Relaxed surfaces of ThY7N8 (Fm-3m)

Miller indices refer to the conventional cell with roughly a = 9.9 Å. A slab's termination, or an adsorbate's site, needn't be the most stable one. Unless it was free, the lattice is the bulk crystal's, which may come from another functional.

A (100) slab with N4ThY3 beyond the crystal's formula (N20Th3Y17), relaxed in r2SCAN:
40
Lattice="6.9811 0 0 0 6.9811 0 0 0 25.4928" pbc="T T F"
Th 0 0 7.751
N 1.731 1.731 7.91
N 5.25 1.731 7.91
Y 3.491 3.491 7.925
N 1.731 5.25 7.91
N 5.25 5.25 7.91
Y 3.491 0 7.962
Y 0 3.491 7.962
N 0 0 10.17
N 3.491 3.491 10.239
N 3.491 0 10.254
Y 1.735 1.735 10.298
Y 5.246 1.735 10.298
N 0 3.491 10.254
Y 1.735 5.246 10.298
Y 5.246 5.246 10.298
Y 0 0 12.746
Y 3.491 0 12.746
N 1.735 1.735 12.746
N 5.247 1.735 12.746
Y 0 3.491 12.746
Th 3.491 3.491 12.746
N 1.735 5.247 12.746
N 5.247 5.247 12.746
N 3.491 0 15.239
Y 1.735 1.735 15.195
Y 5.246 1.735 15.195
N 0 3.491 15.239
Y 1.735 5.246 15.195
Y 5.246 5.246 15.195
N 0 0 15.322
N 3.491 3.491 15.254
Y 3.491 0 17.531
Y 0 3.491 17.531
N 1.731 1.731 17.583
N 5.25 1.731 17.583
Y 3.491 3.491 17.568
N 1.731 5.25 17.583
N 5.25 5.25 17.583
Th 0 0 17.741

A (100) slab with N6Th2Y6 beyond the crystal's formula (N38Th6Y34), relaxed in r2SCAN:
78
Lattice="6.9811 0 0 0 13.9623 0 0 0 25.4928" pbc="T T F"
Th 3.476 3.473 7.772
Th 3.556 10.54 7.753
Y 0.008 0.034 7.934
N 1.753 1.75 7.916
N 5.221 1.753 7.911
N 1.75 5.216 7.909
N 5.223 5.262 7.914
Y 3.556 6.918 7.947
Y 6.923 6.883 7.907
N 5.193 8.766 7.894
Y 6.947 10.558 7.94
N 1.776 12.192 7.897
N 5.229 12.173 7.897
Y 3.482 0.025 7.972
Y -0.001 3.466 7.978
N 3.493 10.475 10.142
N 6.98 -0.001 10.235
N 3.488 3.488 10.169
N 0.003 6.982 10.217
N 3.488 6.987 10.234
N 0.01 10.475 10.224
N 3.493 0 10.254
Y 1.753 1.758 10.317
Y 5.224 1.757 10.313
N 6.977 3.488 10.262
Y 1.753 5.232 10.301
Y 5.225 5.213 10.328
Y 5.233 8.734 10.281
Y 1.757 12.206 10.299
Y 5.227 12.222 10.32
Y 1.758 8.734 10.352
Th 0 0 12.746
Y 3.491 0 12.746
Th 0 6.981 12.746
Y 3.491 6.981 12.746
N 1.763 8.745 12.717
N 5.227 8.738 12.739
Y 3.498 10.471 12.74
Y 6.979 10.471 12.741
N 1.759 12.205 12.74
N 5.225 12.206 12.741
N 1.756 1.756 12.752
N 5.222 1.757 12.753
Y 0.002 3.491 12.752
Y 3.483 3.491 12.752
N 1.754 5.225 12.754
N 5.219 5.218 12.776
Y 5.223 5.229 15.141
N 3.488 0 15.239
Y 1.754 1.74 15.173
Y 5.224 1.756 15.194
Y 1.748 5.229 15.212
Y 1.756 8.749 15.165
Y 5.228 8.73 15.192
N 0.004 10.475 15.231
Y 1.757 12.205 15.18
Y 5.228 12.204 15.176
N 0.001 0.001 15.258
N 6.971 3.487 15.269
N 3.493 6.975 15.259
N 6.978 6.98 15.275
N 3.493 10.474 15.324
N 3.488 3.487 15.351
Y 3.425 7.044 17.546
Y 0.001 10.496 17.515
Y 3.499 13.937 17.521
N 1.753 1.79 17.595
N 5.205 1.77 17.595
Y 0.034 3.404 17.553
N 1.789 5.196 17.599
Y 0.058 7.08 17.586
N 1.758 8.701 17.578
N 5.231 8.746 17.584
N 1.76 12.21 17.582
N 5.229 12.212 17.577
Y 6.973 13.928 17.559
Th 3.426 3.422 17.74
Th 3.505 10.49 17.721

A (100) slab with N6Th2Y6 beyond the crystal's formula (N38Th6Y34), relaxed in r2SCAN:
78
Lattice="6.9811 0 0 0 13.9623 0 0 0 25.4928" pbc="T T F"
Y 0 10.472 7.741
Th 3.491 3.491 7.752
Th 3.491 10.472 7.761
Y 3.491 0.021 7.925
N 1.765 1.748 7.897
N 5.216 1.748 7.897
N 1.765 5.233 7.897
N 5.216 5.233 7.897
Y 0 6.984 7.924
Y 3.491 6.96 7.925
N 1.734 8.764 7.902
N 5.247 8.764 7.902
N 1.734 12.179 7.902
N 5.247 12.179 7.902
Y 0 13.96 7.924
Y 0 3.491 7.958
N 3.491 3.491 10.162
N 0 7.001 10.225
N 3.491 7.007 10.24
N 3.491 10.472 10.161
N 0 13.942 10.225
N 3.491 13.936 10.24
Y 1.761 1.759 10.294
Y 5.22 1.759 10.294
N 0 3.491 10.26
Y 1.761 5.222 10.294
Y 5.22 5.222 10.294
Y 1.802 8.675 10.29
Y 5.179 8.675 10.29
Y 1.802 12.268 10.29
Y 5.179 12.268 10.29
Y 0 3.491 12.642
Th 0 0 12.746
Y 3.491 0 12.746
N 1.754 1.76 12.749
N 5.227 1.76 12.749
N 1.754 5.221 12.749
N 5.227 5.221 12.749
Th 0 6.981 12.746
Y 3.491 6.981 12.746
N 1.754 8.741 12.744
N 5.227 8.741 12.744
Y 3.491 10.472 12.736
N 1.754 12.202 12.744
N 5.227 12.202 12.744
Y 3.491 3.491 12.757
Y 0 10.472 12.851
Y 1.802 1.694 15.203
Y 5.179 1.694 15.203
Y 1.802 5.287 15.203
Y 5.179 5.287 15.203
Y 1.761 8.74 15.199
Y 5.22 8.74 15.199
N 0 10.472 15.232
Y 1.761 12.203 15.199
Y 5.22 12.203 15.199
N 0 0.02 15.268
N 3.491 0.026 15.253
N 3.491 3.491 15.332
N 0 6.961 15.268
N 3.491 6.955 15.253
N 3.491 10.472 15.331
Y 0 10.472 17.535
Y 0 0.003 17.569
N 1.734 1.783 17.591
N 5.247 1.783 17.591
N 1.734 5.198 17.591
N 5.247 5.198 17.591
Y 0 6.978 17.569
Y 3.491 7.002 17.568
N 1.765 8.729 17.596
N 5.216 8.729 17.596
N 1.765 12.214 17.596
N 5.216 12.214 17.596
Y 3.491 13.941 17.568
Th 3.491 3.491 17.732
Th 3.491 10.472 17.741
Y 0 3.491 17.752
